Relaxed structures from a DFT study of the reaction N (adatom) + Ge (top layer) → N (top layer) + Ge (adatom) (an adatom's exchange into the top layer) on clean Si(001)-2×1, with its top layer of Ge

They can include metastable forms and reference structures, such as a clean host or a free molecule. Learned potentials proposed many of the starting structures, and made any amorphous part.

A slab (Ge16H32NSi96, net moment 1 μB), relaxed in r2SCAN+rVV10 with the first 64 atoms held:
145
Lattice="15.3748 0 0 0 15.3748 0 0 0 22.5" pbc="T T F"
H 1.922 0.789 6
H 5.766 0.789 6
H 9.609 0.789 6
H 13.453 0.789 6
H 1.922 3.055 6
H 5.766 3.055 6
H 9.609 3.055 6
H 13.453 3.055 6
H 1.922 4.633 6
H 5.766 4.633 6
H 9.609 4.633 6
H 13.453 4.633 6
H 1.922 6.899 6
H 5.766 6.899 6
H 9.609 6.899 6
H 13.453 6.899 6
H 1.922 8.476 6
H 5.766 8.476 6
H 9.609 8.476 6
H 13.453 8.476 6
H 1.922 10.742 6
H 5.766 10.742 6
H 9.609 10.742 6
H 13.453 10.742 6
H 1.922 12.32 6
H 5.766 12.32 6
H 9.609 12.32 6
H 13.453 12.32 6
H 1.922 14.586 6
H 5.766 14.586 6
H 9.609 14.586 6
H 13.453 14.586 6
Si 1.922 1.922 6.968
Si 5.766 1.922 6.968
Si 9.609 1.922 6.968
Si 13.453 1.922 6.968
Si 1.922 5.766 6.968
Si 5.766 5.766 6.968
Si 9.609 5.766 6.968
Si 13.453 5.766 6.968
Si 1.922 9.609 6.968
Si 5.766 9.609 6.968
Si 9.609 9.609 6.968
Si 13.453 9.609 6.968
Si 1.922 13.453 6.968
Si 5.766 13.453 6.968
Si 9.609 13.453 6.968
Si 13.453 13.453 6.968
Si 0 1.922 8.327
Si 3.844 1.922 8.327
Si 7.687 1.922 8.327
Si 11.531 1.922 8.327
Si 0 5.766 8.327
Si 3.844 5.766 8.327
Si 7.687 5.766 8.327
Si 11.531 5.766 8.327
Si 0 9.609 8.327
Si 3.844 9.609 8.327
Si 7.687 9.609 8.327
Si 11.531 9.609 8.327
Si 0 13.453 8.327
Si 3.844 13.453 8.327
Si 7.687 13.453 8.327
Si 11.531 13.453 8.327
Si 3.857 0 9.685
Si 7.638 0 9.687
Si 11.542 0 9.686
Si 15.322 0 9.684
Si 3.889 3.841 9.678
Si 7.675 3.844 9.682
Si 11.577 3.844 9.684
Si 15.361 3.842 9.681
Si 3.861 7.686 9.683
Si 7.65 7.687 9.693
Si 11.546 7.688 9.685
Si 15.325 7.686 9.683
Si 3.888 11.536 9.674
Si 7.681 11.528 9.689
Si 11.572 11.528 9.691
Si 15.366 11.535 9.675
Si 1.897 0.001 10.963
Si 1.943 3.843 10.961
Si 9.628 3.854 10.969
Si 1.901 7.687 10.961
Si 9.6 7.69 10.988
Si 1.944 11.536 10.96
Si 9.628 11.508 10.997
Si 9.585 15.371 10.973
Si 5.74 0.001 11.121
Si 13.427 0.002 11.119
Si 5.783 3.835 11.105
Si 13.479 3.839 11.112
Si 5.748 7.686 11.117
Si 13.43 7.688 11.116
Si 13.485 11.548 11.1
Si 5.78 11.55 11.097
Si 1.921 1.923 12.3
Si 9.612 1.928 12.304
Si 1.92 5.765 12.296
Si 9.636 5.771 12.321
Si 1.921 9.612 12.291
Si 9.611 13.447 12.315
Si 1.921 13.454 12.3
Si 9.631 9.582 12.364
Si 5.765 1.924 12.516
Si 13.451 1.921 12.515
Si 5.748 5.75 12.496
Si 13.452 5.756 12.504
Si 5.727 9.634 12.476
Si 13.475 9.631 12.48
Si 5.766 13.455 12.516
Si 13.45 13.457 12.514
Si 0.072 1.793 13.792
Si 7.76 1.778 13.794
Si 11.459 2.045 13.798
Si 3.769 2.053 13.792
Si 3.765 5.632 13.791
Si 11.471 5.585 13.805
Si 7.746 5.77 13.762
Si 0.07 5.892 13.782
Si 0.076 9.487 13.777
Si 7.697 9.612 13.767
Si 3.76 9.749 13.786
Si 11.519 9.787 13.794
Si 3.77 13.326 13.791
Si 11.463 13.32 13.806
Si 0.071 13.584 13.79
Si 7.759 13.588 13.799
Ge 2.908 0.002 14.601
Ge 0.931 3.844 14.601
Ge 8.658 3.786 14.634
Ge 2.908 7.69 14.592
Ge 0.934 11.535 14.6
Ge 10.595 15.369 14.596
Ge 8.645 11.578 14.655
Ge 11.018 7.702 14.818
Ge 8.029 7.704 15.232
Ge 0.526 0.001 15.405
Ge 8.216 -0.001 15.404
Ge 3.314 3.844 15.408
Ge 11.037 3.817 15.449
Ge 0.522 7.691 15.391
Ge 3.317 11.535 15.408
Ge 11.03 11.535 15.441
N 9.67 8.043 15.89

A slab (Ge16H32NSi96, net moment 1 μB), relaxed in r2SCAN+rVV10 with the first 64 atoms held:
145
Lattice="15.3748 0 0 0 15.3748 0 0 0 22.5" pbc="T T F"
H 1.922 0.789 6
H 5.766 0.789 6
H 9.609 0.789 6
H 13.453 0.789 6
H 1.922 3.055 6
H 5.766 3.055 6
H 9.609 3.055 6
H 13.453 3.055 6
H 1.922 4.633 6
H 5.766 4.633 6
H 9.609 4.633 6
H 13.453 4.633 6
H 1.922 6.899 6
H 5.766 6.899 6
H 9.609 6.899 6
H 13.453 6.899 6
H 1.922 8.476 6
H 5.766 8.476 6
H 9.609 8.476 6
H 13.453 8.476 6
H 1.922 10.742 6
H 5.766 10.742 6
H 9.609 10.742 6
H 13.453 10.742 6
H 1.922 12.32 6
H 5.766 12.32 6
H 9.609 12.32 6
H 13.453 12.32 6
H 1.922 14.586 6
H 5.766 14.586 6
H 9.609 14.586 6
H 13.453 14.586 6
Si 1.922 1.922 6.968
Si 5.766 1.922 6.968
Si 9.609 1.922 6.968
Si 13.453 1.922 6.968
Si 1.922 5.766 6.968
Si 5.766 5.766 6.968
Si 9.609 5.766 6.968
Si 13.453 5.766 6.968
Si 1.922 9.609 6.968
Si 5.766 9.609 6.968
Si 9.609 9.609 6.968
Si 13.453 9.609 6.968
Si 1.922 13.453 6.968
Si 5.766 13.453 6.968
Si 9.609 13.453 6.968
Si 13.453 13.453 6.968
Si 0 1.922 8.327
Si 3.844 1.922 8.327
Si 7.687 1.922 8.327
Si 11.531 1.922 8.327
Si 0 5.766 8.327
Si 3.844 5.766 8.327
Si 7.687 5.766 8.327
Si 11.531 5.766 8.327
Si 0 9.609 8.327
Si 3.844 9.609 8.327
Si 7.687 9.609 8.327
Si 11.531 9.609 8.327
Si 0 13.453 8.327
Si 3.844 13.453 8.327
Si 7.687 13.453 8.327
Si 11.531 13.453 8.327
Si 3.862 0.001 9.69
Si 7.65 0.005 9.7
Si 11.533 0.004 9.696
Si 15.312 0.005 9.697
Si 0.005 3.84 9.674
Si 3.896 3.843 9.682
Si 7.653 3.836 9.663
Si 11.572 3.846 9.677
Si 3.868 7.687 9.683
Si 7.626 7.693 9.663
Si 11.549 7.688 9.671
Si 15.354 7.693 9.666
Si 3.892 11.532 9.684
Si 7.688 11.526 9.698
Si 11.569 11.525 9.7
Si 15.344 11.525 9.701
Si 9.605 3.826 10.925
Si 9.577 7.693 10.917
Si 1.896 0 10.964
Si 9.594 0.019 11.012
Si 1.953 3.841 10.969
Si 1.915 7.688 10.965
Si 1.94 11.53 10.965
Si 9.637 11.5 11.017
Si 5.749 0.009 11.131
Si 13.406 0.012 11.146
Si 5.786 3.837 11.117
Si 13.488 3.831 11.083
Si 5.751 7.688 11.119
Si 13.461 7.709 11.071
Si 5.791 11.536 11.116
Si 13.45 11.513 11.157
Si 9.53 5.763 12.202
Si 1.916 1.919 12.305
Si 9.559 1.966 12.34
Si 1.96 5.767 12.303
Si 9.618 9.545 12.338
Si 1.925 9.608 12.302
Si 9.606 13.448 12.327
Si 1.916 13.453 12.301
Si 13.603 5.777 12.422
Si 5.788 1.927 12.533
Si 13.435 1.966 12.543
Si 5.812 5.762 12.51
Si 5.768 9.615 12.506
Si 5.768 13.455 12.52
Si 13.434 13.454 12.54
Si 13.436 9.559 12.557
Si 11.507 5.816 13.41
Si 0.069 1.797 13.804
Si 3.777 2.054 13.787
Si 11.416 2.164 13.831
Si 3.815 5.639 13.791
Si 7.807 5.776 13.799
Si 0.134 5.898 13.815
Si 0.081 9.463 13.801
Si 7.748 9.46 13.796
Si 3.778 9.745 13.788
Si 3.767 13.328 13.79
Si 11.442 13.32 13.827
Si 0.068 13.579 13.796
Si 7.756 13.585 13.816
Si 7.764 1.967 13.853
Si 11.423 9.473 13.857
Ge 2.91 0.007 14.602
Ge 10.524 0.044 14.648
Ge 0.964 3.832 14.617
Ge 2.944 7.687 14.604
Ge 0.929 11.525 14.601
Ge 8.616 11.517 14.606
Ge 10.339 7.49 15.035
Ge 10.253 4.085 15.063
N 11.177 5.751 15.131
Ge 8.16 0.06 15.368
Ge 3.35 3.847 15.406
Ge 7.811 3.89 15.4
Ge 7.885 7.619 15.438
Ge 0.563 7.69 15.43
Ge 10.986 11.432 15.391
Ge 3.313 11.534 15.403
Ge 0.525 15.371 15.409

A slab (Ge16H32NSi96, net moment 1 μB), relaxed in r2SCAN+rVV10 with the first 64 atoms held:
145
Lattice="15.3748 0 0 0 15.3748 0 0 0 22.5" pbc="T T F"
H 1.922 0.789 6
H 5.766 0.789 6
H 9.609 0.789 6
H 13.453 0.789 6
H 1.922 3.055 6
H 5.766 3.055 6
H 9.609 3.055 6
H 13.453 3.055 6
H 1.922 4.633 6
H 5.766 4.633 6
H 9.609 4.633 6
H 13.453 4.633 6
H 1.922 6.899 6
H 5.766 6.899 6
H 9.609 6.899 6
H 13.453 6.899 6
H 1.922 8.476 6
H 5.766 8.476 6
H 9.609 8.476 6
H 13.453 8.476 6
H 1.922 10.742 6
H 5.766 10.742 6
H 9.609 10.742 6
H 13.453 10.742 6
H 1.922 12.32 6
H 5.766 12.32 6
H 9.609 12.32 6
H 13.453 12.32 6
H 1.922 14.586 6
H 5.766 14.586 6
H 9.609 14.586 6
H 13.453 14.586 6
Si 1.922 1.922 6.968
Si 5.766 1.922 6.968
Si 9.609 1.922 6.968
Si 13.453 1.922 6.968
Si 1.922 5.766 6.968
Si 5.766 5.766 6.968
Si 9.609 5.766 6.968
Si 13.453 5.766 6.968
Si 1.922 9.609 6.968
Si 5.766 9.609 6.968
Si 9.609 9.609 6.968
Si 13.453 9.609 6.968
Si 1.922 13.453 6.968
Si 5.766 13.453 6.968
Si 9.609 13.453 6.968
Si 13.453 13.453 6.968
Si 0 1.922 8.327
Si 3.844 1.922 8.327
Si 7.687 1.922 8.327
Si 11.531 1.922 8.327
Si 0 5.766 8.327
Si 3.844 5.766 8.327
Si 7.687 5.766 8.327
Si 11.531 5.766 8.327
Si 0 9.609 8.327
Si 3.844 9.609 8.327
Si 7.687 9.609 8.327
Si 11.531 9.609 8.327
Si 0 13.453 8.327
Si 3.844 13.453 8.327
Si 7.687 13.453 8.327
Si 11.531 13.453 8.327
Si 3.869 0 9.694
Si 7.655 0.003 9.702
Si 11.545 0.003 9.691
Si 15.317 0.003 9.697
Si 3.888 3.839 9.683
Si 7.662 3.837 9.671
Si 11.586 3.835 9.675
Si 15.347 3.848 9.697
Si 3.85 7.695 9.674
Si 7.62 7.687 9.653
Si 11.556 7.692 9.665
Si 15.356 7.693 9.656
Si 3.905 11.524 9.7
Si 7.671 11.533 9.688
Si 11.573 11.529 9.695
Si 15.344 11.525 9.704
Si 9.628 3.788 10.921
Si 9.572 7.694 10.894
Si 1.902 0.001 10.966
Si 9.607 0.006 11.002
Si 1.939 3.845 10.966
Si 1.906 7.692 10.967
Si 1.944 11.531 10.967
Si 9.62 11.553 10.977
Si 13.412 0.01 11.149
Si 5.787 3.833 11.115
Si 13.452 3.87 11.145
Si 5.735 7.705 11.087
Si 13.474 7.717 11.056
Si 5.76 15.369 11.143
Si 5.812 11.509 11.157
Si 13.448 11.512 11.161
Si 9.635 5.733 12.143
Si 9.605 9.594 12.24
Si 1.918 1.923 12.302
Si 9.586 1.941 12.345
Si 1.934 5.768 12.301
Si 1.932 9.612 12.308
Si 1.924 13.454 12.304
Si 9.617 13.458 12.341
Si 5.758 5.794 12.448
Si 5.783 1.923 12.545
Si 13.476 5.85 12.481
Si 13.421 9.554 12.543
Si 5.783 13.44 12.544
Si 13.44 13.45 12.543
Si 13.436 1.954 12.552
Si 5.813 9.561 12.564
Si 7.818 5.828 13.581
Si 11.413 6.134 13.604
Si 11.349 9.315 13.74
Si 0.073 1.799 13.804
Si 3.769 2.052 13.794
Si 11.424 2.083 13.847
Si 3.794 5.646 13.779
Si 0.082 5.916 13.791
Si 7.864 9.447 13.847
Si 0.071 9.465 13.795
Si 3.788 9.732 13.8
Si 3.772 13.322 13.801
Si 11.457 13.255 13.845
Si 0.075 13.578 13.797
Si 7.779 13.553 13.841
Si 7.785 1.818 13.856
N 10.926 7.675 14.291
Ge 2.911 0 14.609
Ge 0.932 3.858 14.598
Ge 2.921 7.685 14.606
Ge 0.926 11.519 14.603
Ge 8.703 11.506 14.646
Ge 10.558 15.348 14.708
Ge 8.228 3.933 14.904
Ge 11.011 4.214 15.048
Ge 9.046 7.502 14.989
Ge 11.056 11.28 15.326
Ge 3.321 3.856 15.396
Ge 0.547 7.688 15.418
Ge 3.312 11.526 15.409
Ge 0.527 15.373 15.412
Ge 8.173 15.368 15.444
Ge 9.391 5.226 16.652
